Relaxed crystal structures

TlY3O6 (Ia-3), relaxed in HSE06:
{"group": "Ia-3", "cell": {"a": 10.591}, "sites": [["Tl", "8b", 0.25, 0.25, 0.25], ["Y", "24d", 0.9666, 0, 0.25], ["O", "48e", 0.3917, 0.1509, 0.3809]]}

Y3BiO7 (Cmcm), relaxed in HSE06:
{"group": "Cmcm", "cell": {"a": 7.499, "b": 10.604, "c": 7.58}, "sites": [["Y", "4a", 0, 0, 0], ["Y", "8g", 0.2338, 0.2641, 0.25], ["Bi", "4b", 0, 0.5, 0], ["O", "4c", 0, 0.1374, 0.25], ["O", "4c", 0, 0.4183, 0.25], ["O", "4c", 0, 0.869, 0.25], ["O", "16h", 0.2057, 0.3739, 0.5301]]}

Pb2Y2O7 (Fd-3m), relaxed in HSE06:
{"group": "Fd-3m", "origin": 2, "cell": {"a": 10.625}, "sites": [["Y", "16d", 0.5, 0.5, 0.5], ["Pb", "16c", 0, 0, 0], ["O", "48f", 0.3463, 0.125, 0.125], ["O", "8b", 0.375, 0.375, 0.375]]}

Y2Mn2O7 (Fd-3m), relaxed in HSE06:
{"group": "Fd-3m", "origin": 2, "cell": {"a": 9.868}, "sites": [["Y", "16d", 0.5, 0.5, 0.5], ["Mn", "16c", 0, 0, 0], ["O", "48f", 0.3273, 0.125, 0.125], ["O", "8b", 0.375, 0.375, 0.375]]}

Y2Mn2O7 (Fd-3m), relaxed in r2SCAN:
{"group": "Fd-3m", "origin": 2, "cell": {"a": 9.898}, "sites": [["Y", "16d", 0.5, 0.5, 0.5], ["Mn", "16c", 0, 0, 0], ["O", "48f", 0.3275, 0.125, 0.125], ["O", "8b", 0.375, 0.375, 0.375]]}

TlYO3 (Ibca), relaxed in HSE06:
{"group": "Ibca", "cell": {"a": 10.63, "b": 10.59, "c": 10.518}, "sites": [["Tl", "8b", 0.25, 0.25, 0.25], ["Tl", "8c", 0.9676, 0, 0.25], ["Y", "8d", 0.25, 0.969, 0], ["Y", "8e", 0, 0.25, 0.9665], ["O", "16f", 0.3885, 0.1536, 0.38], ["O", "16f", 0.3829, 0.3942, 0.1488], ["O", "16f", 0.1532, 0.3778, 0.3923]]}

Tl3YO6 (Ia-3), relaxed in HSE06:
{"group": "Ia-3", "cell": {"a": 10.582}, "sites": [["Y", "8b", 0.25, 0.25, 0.25], ["Tl", "24d", 0.9662, 0, 0.25], ["O", "48e", 0.3867, 0.1569, 0.3864]]}

Tl3Y5O12 (R-3), relaxed in HSE06:
{"group": "R-3", "cell": {"a": 15.051, "c": 9.071}, "sites": [["Y", "3b", 0, 0, 0.5], ["Y", "9d", 0.5, 0, 0.5], ["Tl", "18f", 0.1045, 0.1764, 0.1447], ["Y", "18f", 0.7723, 0.0128, 0.4794], ["O", "18f", 0.9183, 0.0733, 0.6147], ["O", "18f", 0.1641, 0.0624, 0.1079], ["O", "18f", 0.5179, 0.9899, 0.2544], ["O", "18f", 0.3964, 0.3346, 0.5721]]}

Tl3Y5O12 (R-3), relaxed in HSE06:
{"group": "R-3", "cell": {"a": 14.9, "c": 9.258}, "sites": [["Y", "3b", 0, 0, 0.5], ["Y", "9d", 0.5, 0, 0.5], ["Y", "18f", 0.1052, 0.1784, 0.1442], ["Tl", "18f", 0.771, 0.0088, 0.4783], ["O", "18f", 0.9194, 0.0739, 0.6186], ["O", "18f", 0.1635, 0.0666, 0.1068], ["O", "18f", 0.5165, 0.9911, 0.2564], ["O", "18f", 0.393, 0.3332, 0.5661]]}

Y2Cu2O5 (Pna21), relaxed in HSE06:
{"group": "Pna2_1", "cell": {"a": 10.802, "b": 3.5, "c": 12.459}, "sites": [["Y", "4a", 0.2077, 0.2255, 0], ["Y", "4a", 0.0425, 0.2254, 0.3282], ["Cu", "4a", 0.9886, 0.6631, 0.1122], ["Cu", "4a", 0.2616, 0.6597, 0.2157], ["O", "4a", 0.175, 0.7273, 0.354], ["O", "4a", 0.3223, 0.7219, 0.0662], ["O", "4a", 0.1248, 0.3424, 0.1641], ["O", "4a", 0.428, 0.7734, 0.2614], ["O", "4a", 0.4249, 0.2311, 0.4739]]}

YCrO4 (I41/amd), relaxed in HSE06:
{"group": "I4_1/amd", "origin": 2, "cell": {"a": 7.112, "c": 6.214}, "sites": [["Y", "4a", 0, 0.75, 0.125], ["Cr", "4b", 0, 0.25, 0.375], ["O", "16h", 0, 0.4314, 0.2018]]}

Tl3Y5O12 (Pba2), relaxed in HSE06:
{"group": "Pba2", "cell": {"a": 10.592, "b": 10.608, "c": 10.542}, "sites": [["Tl", "4c", 0.2496, -0.0036, 0.25], ["Tl", "4c", 0.2498, 0.7149, 0.0023], ["Tl", "2a", 0, 0, 0.9694], ["Tl", "2b", 0, 0.5, 0.0341], ["Y", "4c", 0.251, -0.0039, 0.7535], ["Y", "4c", 0.9672, 0.7505, 0.2518], ["Y", "4c", 0.0325, 0.7488, 0.7527], ["Y", "4c", 0.2497, 0.7811, 0.5022], ["Y", "2a", 0, 0, 0.4696], ["Y", "2b", 0, 0.5, 0.534], ["O", "4c", 0.3927, 0.8981, 0.3831], ["O", "4c", 0.6093, 0.6, 0.6223], ["O", "4c", 0.8928, 0.405, 0.8819], ["O", "4c", 0.1085, 0.0965, 0.12], ["O", "4c", 0.379, 0.1369, 0.1573], ["O", "4c", 0.6183, 0.3631, 0.8471], ["O", "4c", 0.88, 0.6419, 0.6532], ["O", "4c", 0.1195, 0.8578, 0.3506], ["O", "4c", 0.1499, 0.1298, 0.3929], ["O", "4c", 0.8484, 0.3714, 0.6127], ["O", "4c", 0.6557, 0.6359, 0.8923], ["O", "4c", 0.3476, 0.8668, 0.1107]]}

Tl3Y5O12 (P63mc), relaxed in HSE06:
{"group": "P6_3mc", "cell": {"a": 7.429, "c": 12.408}, "sites": [["Y", "2a", 0, 0, 0.025], ["Y", "6c", 0.4975, 0.5025, 0.9888], ["Y", "2b", "1/3", "2/3", 0.7515], ["Tl", "6c", 0.1669, 0.8331, 0.2559], ["O", "2a", 0, 0, 0.2179], ["O", "6c", 0.5023, 0.4977, 0.2871], ["O", "6c", 0.1773, 0.8227, 0.0839], ["O", "6c", 0.1544, 0.8456, 0.4307], ["O", "2b", "1/3", "2/3", 0.5739], ["O", "2b", "1/3", "2/3", 0.9293]]}
